Relaxed structures from a DFT study of AlH2(iPr-amd) adsorbed on Co(0001)

They can include metastable forms and reference structures, such as a clean host or a free molecule. Learned potentials proposed many of the starting structures, and made any amorphous part.

A slab (AlC8Co100H19N2, net moment 163.9 μB), relaxed in rev-vdW-DF2 with the first 50 atoms held:
130
Lattice="12.3913 0 0 -6.1956 10.7311 0 0 0 25" pbc="T T F"
Co 0 1.431 6
Co 2.478 1.431 6
Co 4.956 1.431 6
Co 7.435 1.431 6
Co 9.913 1.431 6
Co -1.239 3.577 6
Co 1.239 3.577 6
Co 3.717 3.577 6
Co 6.196 3.577 6
Co 8.674 3.577 6
Co -2.478 5.723 6
Co 0 5.723 6
Co 2.478 5.723 6
Co 4.957 5.723 6
Co 7.435 5.723 6
Co -3.717 7.87 6
Co -1.239 7.87 6
Co 1.239 7.87 6
Co 3.717 7.87 6
Co 6.196 7.87 6
Co -4.957 10.016 6
Co -2.478 10.016 6
Co 0 10.016 6
Co 2.478 10.016 6
Co 4.957 10.016 6
Co 1.239 0.715 8.001
Co 3.717 0.715 8.001
Co 6.196 0.715 8.001
Co 8.674 0.715 8.001
Co 11.152 0.715 8.001
Co 0 2.862 8.001
Co 2.478 2.862 8.001
Co 4.957 2.862 8.001
Co 7.435 2.862 8.001
Co 9.913 2.862 8.001
Co -1.239 5.008 8.001
Co 1.239 5.008 8.001
Co 3.717 5.008 8.001
Co 6.196 5.008 8.001
Co 8.674 5.008 8.001
Co -2.478 7.154 8.001
Co 0 7.154 8.001
Co 2.478 7.154 8.001
Co 4.957 7.154 8.001
Co 7.435 7.154 8.001
Co -3.717 9.3 8.001
Co -1.239 9.3 8.001
Co 1.239 9.3 8.001
Co 3.717 9.3 8.001
Co 6.196 9.3 8.001
Co -0.002 1.434 10.048
Co 2.477 1.427 10.038
Co 4.955 1.432 10.036
Co 7.432 1.427 10.038
Co 9.911 1.432 10.045
Co -1.239 3.571 10.043
Co 1.238 3.578 10.044
Co 3.717 3.577 10.043
Co 6.198 3.58 10.043
Co 8.67 3.575 10.046
Co -2.48 5.704 9.999
Co -0.003 5.726 10.037
Co 2.479 5.721 10.045
Co 4.958 5.723 10.046
Co 7.438 5.734 10.047
Co -1.226 7.906 10.039
Co 1.246 7.866 10.038
Co 3.721 7.867 10.046
Co 6.201 7.867 10.047
Co -4.962 10.022 10.018
Co 2.473 10.017 10.036
Co 4.953 10.016 10.041
Co -3.736 7.879 10.051
Co -2.452 9.994 10.074
Co -0.026 9.998 10.088
Co -2.416 7.106 11.882
Co 1.224 0.743 11.981
Co 3.722 0.747 11.967
Co 6.194 0.722 11.962
Co 8.674 0.716 11.976
Co 11.142 0.722 11.985
Co -0.004 2.871 11.991
Co 2.476 2.871 11.984
Co 4.955 2.874 11.978
Co 7.439 2.866 11.983
Co 9.911 2.864 11.99
Co -1.235 5.005 11.973
Co 1.236 5.011 11.988
Co 3.716 5.008 11.988
Co 6.192 4.992 11.986
Co 8.689 5.009 11.977
Co 2.48 7.149 11.986
Co 0.013 7.153 11.978
Co 4.946 7.153 11.987
Co 1.246 9.287 11.974
Co 3.709 9.301 11.98
Co 6.176 9.312 11.963
Co -3.745 9.402 11.993
Co 7.404 7.121 12.072
Co -1.252 9.255 12.358
H -3.968 9.753 13.523
H 7.183 7.17 13.658
H 5.972 0.469 13.835
Al -3.57 7.958 13.771
N -1.116 9.47 14.502
H 1.564 9.651 14.697
H -1.58 5.185 14.785
C -0.337 10.697 14.83
H 8.315 5.436 15.01
H 7.888 0.647 15.088
H 4.093 1.178 15.152
N -2.515 7.753 15.27
C 1.106 10.465 15.284
C -1.544 8.698 15.487
C 5.07 1.005 15.629
H 5.62 1.959 15.618
C -1.44 5.587 15.803
H -0.456 6.078 15.829
C 8.462 5.858 16.018
C -2.578 6.555 16.144
H 7.626 6.541 16.236
H 1.213 10.221 16.349
H -1.425 4.741 16.508
H 4.898 0.723 16.677
H 8.413 5.021 16.73
C -1.034 8.796 16.91
H -0.403 7.925 17.143
H -0.438 9.688 17.083
H -2.475 6.875 17.194
H -1.876 8.798 17.617

A slab (AlC8Co100H19N2, net moment 163.9 μB), relaxed in rev-vdW-DF2 with the first 50 atoms held:
130
Lattice="12.3913 0 0 -6.1956 10.7311 0 0 0 25" pbc="T T F"
Co 0 1.431 6
Co 2.478 1.431 6
Co 4.956 1.431 6
Co 7.435 1.431 6
Co 9.913 1.431 6
Co -1.239 3.577 6
Co 1.239 3.577 6
Co 3.717 3.577 6
Co 6.196 3.577 6
Co 8.674 3.577 6
Co -2.478 5.723 6
Co 0 5.723 6
Co 2.478 5.723 6
Co 4.957 5.723 6
Co 7.435 5.723 6
Co -3.717 7.87 6
Co -1.239 7.87 6
Co 1.239 7.87 6
Co 3.717 7.87 6
Co 6.196 7.87 6
Co -4.957 10.016 6
Co -2.478 10.016 6
Co 0 10.016 6
Co 2.478 10.016 6
Co 4.957 10.016 6
Co 1.239 0.715 8.001
Co 3.717 0.715 8.001
Co 6.196 0.715 8.001
Co 8.674 0.715 8.001
Co 11.152 0.715 8.001
Co 0 2.862 8.001
Co 2.478 2.862 8.001
Co 4.957 2.862 8.001
Co 7.435 2.862 8.001
Co 9.913 2.862 8.001
Co -1.239 5.008 8.001
Co 1.239 5.008 8.001
Co 3.717 5.008 8.001
Co 6.196 5.008 8.001
Co 8.674 5.008 8.001
Co -2.478 7.154 8.001
Co 0 7.154 8.001
Co 2.478 7.154 8.001
Co 4.957 7.154 8.001
Co 7.435 7.154 8.001
Co -3.717 9.3 8.001
Co -1.239 9.3 8.001
Co 1.239 9.3 8.001
Co 3.717 9.3 8.001
Co 6.196 9.3 8.001
Co -0.002 1.434 10.048
Co 2.477 1.427 10.038
Co 4.955 1.432 10.036
Co 7.432 1.427 10.038
Co 9.911 1.432 10.045
Co -1.239 3.571 10.043
Co 1.238 3.578 10.045
Co 3.717 3.577 10.043
Co 6.198 3.58 10.043
Co 8.67 3.575 10.046
Co -2.48 5.704 10
Co -0.004 5.726 10.038
Co 2.479 5.721 10.045
Co 4.958 5.723 10.046
Co 7.437 5.734 10.047
Co -1.227 7.905 10.039
Co 1.246 7.866 10.038
Co 3.721 7.867 10.046
Co 6.2 7.867 10.046
Co -4.962 10.022 10.017
Co 2.473 10.017 10.036
Co 4.953 10.016 10.041
Co -3.736 7.879 10.051
Co -2.451 9.994 10.073
Co -0.027 9.997 10.089
Co -2.417 7.106 11.883
Co 1.224 0.743 11.981
Co 3.722 0.746 11.968
Co 6.194 0.721 11.963
Co 8.674 0.716 11.976
Co 11.142 0.722 11.985
Co -0.004 2.871 11.991
Co 2.476 2.871 11.984
Co 4.955 2.874 11.978
Co 7.438 2.865 11.983
Co 9.911 2.864 11.99
Co -1.235 5.005 11.974
Co 1.236 5.011 11.988
Co 3.716 5.008 11.988
Co 6.192 4.992 11.986
Co 8.689 5.009 11.978
Co 2.48 7.149 11.986
Co 0.013 7.153 11.979
Co 4.946 7.153 11.987
Co 1.246 9.287 11.974
Co 3.709 9.301 11.98
Co 6.176 9.312 11.962
Co -3.745 9.403 11.991
Co 7.404 7.122 12.071
Co -1.253 9.253 12.361
H -3.969 9.759 13.519
H 7.177 7.177 13.654
H 5.981 0.455 13.838
Al -3.573 7.961 13.77
N -1.114 9.46 14.505
H 1.567 9.617 14.683
H -1.654 5.168 14.803
C -0.324 10.68 14.832
H 8.248 5.47 15.043
H 7.909 0.611 15.075
H 4.118 1.172 15.176
N -2.53 7.758 15.278
C 1.121 10.435 15.274
C -1.547 8.691 15.491
C 5.099 0.99 15.643
H 5.655 1.94 15.629
C -1.501 5.571 15.818
H -0.506 6.04 15.837
C 8.409 5.9 16.046
C -2.615 6.567 16.159
H 7.59 6.604 16.26
H 1.234 10.188 16.338
H -1.502 4.729 16.527
H 4.935 0.706 16.691
H 8.344 5.072 16.767
C -1.028 8.781 16.911
H -0.419 7.894 17.144
H -0.408 9.657 17.078
H -2.499 6.892 17.206
H -1.865 8.807 17.622

A slab (AlC8Co100H19N2, net moment 163.2 μB), relaxed in rev-vdW-DF2 with the first 50 atoms held:
130
Lattice="12.3913 0 0 -6.1956 10.7311 0 0 0 25" pbc="T T F"
Co 0 1.431 6
Co 2.478 1.431 6
Co 4.956 1.431 6
Co 7.435 1.431 6
Co 9.913 1.431 6
Co -1.239 3.577 6
Co 1.239 3.577 6
Co 3.717 3.577 6
Co 6.196 3.577 6
Co 8.674 3.577 6
Co -2.478 5.723 6
Co 0 5.723 6
Co 2.478 5.723 6
Co 4.957 5.723 6
Co 7.435 5.723 6
Co -3.717 7.87 6
Co -1.239 7.87 6
Co 1.239 7.87 6
Co 3.717 7.87 6
Co 6.196 7.87 6
Co -4.957 10.016 6
Co -2.478 10.016 6
Co 0 10.016 6
Co 2.478 10.016 6
Co 4.957 10.016 6
Co 1.239 0.715 8.001
Co 3.717 0.715 8.001
Co 6.196 0.715 8.001
Co 8.674 0.715 8.001
Co 11.152 0.715 8.001
Co 0 2.862 8.001
Co 2.478 2.862 8.001
Co 4.957 2.862 8.001
Co 7.435 2.862 8.001
Co 9.913 2.862 8.001
Co -1.239 5.008 8.001
Co 1.239 5.008 8.001
Co 3.717 5.008 8.001
Co 6.196 5.008 8.001
Co 8.674 5.008 8.001
Co -2.478 7.154 8.001
Co 0 7.154 8.001
Co 2.478 7.154 8.001
Co 4.957 7.154 8.001
Co 7.435 7.154 8.001
Co -3.717 9.3 8.001
Co -1.239 9.3 8.001
Co 1.239 9.3 8.001
Co 3.717 9.3 8.001
Co 6.196 9.3 8.001
Co 2.486 1.431 10.03
Co 4.96 1.431 10.041
Co 7.434 1.435 10.036
Co -1.239 3.54 10.017
Co 1.231 3.576 10.027
Co 3.72 3.582 10.039
Co 6.195 3.583 10.04
Co 8.684 3.575 10.037
Co -2.51 5.746 9.977
Co 2.482 5.73 10.03
Co 4.952 5.732 10.047
Co 7.415 5.734 10.033
Co -3.723 7.879 10.037
Co 3.711 7.881 10.046
Co 6.183 7.882 10.041
Co -4.959 10.014 10.036
Co -2.474 10.009 10.043
Co 2.472 10.013 10.043
Co -0.007 1.428 10.071
Co 9.919 1.44 10.084
Co 0.025 5.734 10.059
Co -1.224 7.856 10.065
Co 1.221 7.862 10.07
Co -0.002 10.013 10.051
Co 4.949 10.043 10.062
Co -1.353 4.989 11.83
Co 1.286 0.69 11.956
Co 3.742 0.702 11.98
Co 6.2 0.714 11.983
Co 8.662 0.714 11.975
Co 2.52 2.83 11.958
Co 0.016 2.858 12.022
Co 4.971 2.857 11.984
Co 7.437 2.863 11.976
Co 1.342 4.941 12.011
Co 3.747 5.011 11.98
Co 6.191 5.011 11.983
Co 8.632 5.026 11.951
Co -2.506 7.153 11.965
Co 2.485 7.166 11.977
Co 4.95 7.17 11.988
Co 7.414 7.17 11.974
Co -3.712 9.292 11.98
Co -1.239 9.297 11.994
Co 1.237 9.295 11.994
Co 3.722 9.33 11.989
Co 6.186 9.313 11.979
Co 11.153 0.788 12.123
Co 9.887 2.902 12.113
Co -0.039 7.131 12.149
H 1.664 4.864 13.594
N -0.695 2.05 13.665
Al -0.082 5.257 13.781
H -0.076 7.03 13.82
H 1.065 0.988 14.012
C 10.649 2.89 14.182
H 9.362 1.198 14.518
H 8.378 4.927 14.615
H 5.287 10.241 14.608
C 0.23 1.371 14.652
N -1.355 4.168 14.662
H -3.08 6.439 14.657
C 9.551 2.183 14.964
H 8.608 2.745 14.965
H 1.406 3.132 15.18
C 12.007 0.148 15.338
C 9.016 5.559 15.254
C 0.869 2.308 15.671
C -2.139 4.803 15.75
H -5.773 10.283 15.792
H -0.876 6.584 15.927
H 9.856 2.025 16.017
H 11.303 0.427 16.135
H 8.408 5.909 16.103
H 1.599 1.737 16.265
H 0.123 2.727 16.363
H 9.92 4.01 16.438
C -1.221 5.736 16.545
H -0.345 5.199 16.938
H -1.766 6.173 17.394

A slab (AlC8Co100H19N2, net moment 164 μB), relaxed in rev-vdW-DF2 with the first 50 atoms held:
130
Lattice="12.3913 0 0 -6.1956 10.7311 0 0 0 25" pbc="T T F"
Co 0 1.431 6
Co 2.478 1.431 6
Co 4.956 1.431 6
Co 7.435 1.431 6
Co 9.913 1.431 6
Co -1.239 3.577 6
Co 1.239 3.577 6
Co 3.717 3.577 6
Co 6.196 3.577 6
Co 8.674 3.577 6
Co -2.478 5.723 6
Co 0 5.723 6
Co 2.478 5.723 6
Co 4.957 5.723 6
Co 7.435 5.723 6
Co -3.717 7.87 6
Co -1.239 7.87 6
Co 1.239 7.87 6
Co 3.717 7.87 6
Co 6.196 7.87 6
Co -4.957 10.016 6
Co -2.478 10.016 6
Co 0 10.016 6
Co 2.478 10.016 6
Co 4.957 10.016 6
Co 1.239 0.715 8.001
Co 3.717 0.715 8.001
Co 6.196 0.715 8.001
Co 8.674 0.715 8.001
Co 11.152 0.715 8.001
Co 0 2.862 8.001
Co 2.478 2.862 8.001
Co 4.957 2.862 8.001
Co 7.435 2.862 8.001
Co 9.913 2.862 8.001
Co -1.239 5.008 8.001
Co 1.239 5.008 8.001
Co 3.717 5.008 8.001
Co 6.196 5.008 8.001
Co 8.674 5.008 8.001
Co -2.478 7.154 8.001
Co 0 7.154 8.001
Co 2.478 7.154 8.001
Co 4.957 7.154 8.001
Co 7.435 7.154 8.001
Co -3.717 9.3 8.001
Co -1.239 9.3 8.001
Co 1.239 9.3 8.001
Co 3.717 9.3 8.001
Co 6.196 9.3 8.001
Co 0.009 1.422 10.05
Co 2.473 1.43 10.047
Co 4.955 1.428 10.039
Co 7.432 1.43 10.043
Co 9.906 1.441 10.042
Co -1.24 3.575 10.043
Co 1.237 3.576 10.046
Co 3.715 3.576 10.038
Co 6.194 3.576 10.028
Co 8.669 3.582 10.037
Co -2.476 5.724 10.042
Co -0.001 5.722 10.044
Co 2.473 5.725 10.045
Co -1.243 7.869 10.043
Co 1.24 7.869 10.044
Co -4.927 10.027 10.049
Co -2.473 10.014 10.028
Co 0 10.014 10.047
Co 2.467 10.014 10.037
Co 4.925 10.035 9.981
Co 4.948 5.736 10.06
Co 7.439 5.752 10.073
Co 6.196 7.834 10.051
Co -3.741 7.862 10.064
Co 3.734 7.858 10.065
Co 6.114 9.335 11.835
Co 6.204 4.967 11.938
Co 3.732 0.723 11.964
Co 6.2 0.714 11.987
Co 8.668 0.714 11.984
Co 11.129 0.722 11.969
Co 7.44 2.847 11.975
Co -0.013 2.878 11.985
Co 2.481 2.874 11.984
Co 4.951 2.853 11.97
Co 9.904 2.868 11.984
Co -1.232 5.003 11.987
Co 1.238 5.01 11.989
Co 3.703 5.004 11.976
Co 8.684 5.012 11.97
Co -2.473 7.119 11.983
Co 0.004 7.149 11.985
Co 2.48 7.155 11.993
Co -3.605 9.249 12.024
Co -1.205 9.293 11.979
Co 1.25 9.295 11.991
Co 3.705 9.309 11.963
Co 1.228 0.768 12.086
Co 4.96 7.14 12.145
Co 7.361 7.22 12.173
H -3.307 9.153 13.614
H 1.338 0.887 13.705
H 6.781 5.102 13.779
Al -4.961 9.83 13.756
N 6.099 7.069 13.969
H 4.331 4.903 14.569
C 6.366 5.727 14.616
H 11.487 1.098 14.836
C 5.62 7.998 14.869
H 3.939 10.699 15.023
H 8.387 6.36 15.119
N 6.237 9.166 15.068
C 5.223 4.904 15.216
H 3.793 6.906 15.156
H 5.57 3.86 15.28
C 10.982 0.429 15.551
C 7.529 5.867 15.6
C 4.35 7.71 15.639
H 3.709 8.602 15.638
H 7.849 4.873 15.947
H 1.336 0.662 16.038
C 5.756 10.116 16.11
H 4.942 5.226 16.228
H 10.585 1.047 16.371
H 7.231 6.457 16.483
H 4.546 7.438 16.689
C 0.782 0.038 16.759
H 5.244 9.53 16.887
H -4.729 10.012 17.17
H 0.462 0.7 17.577
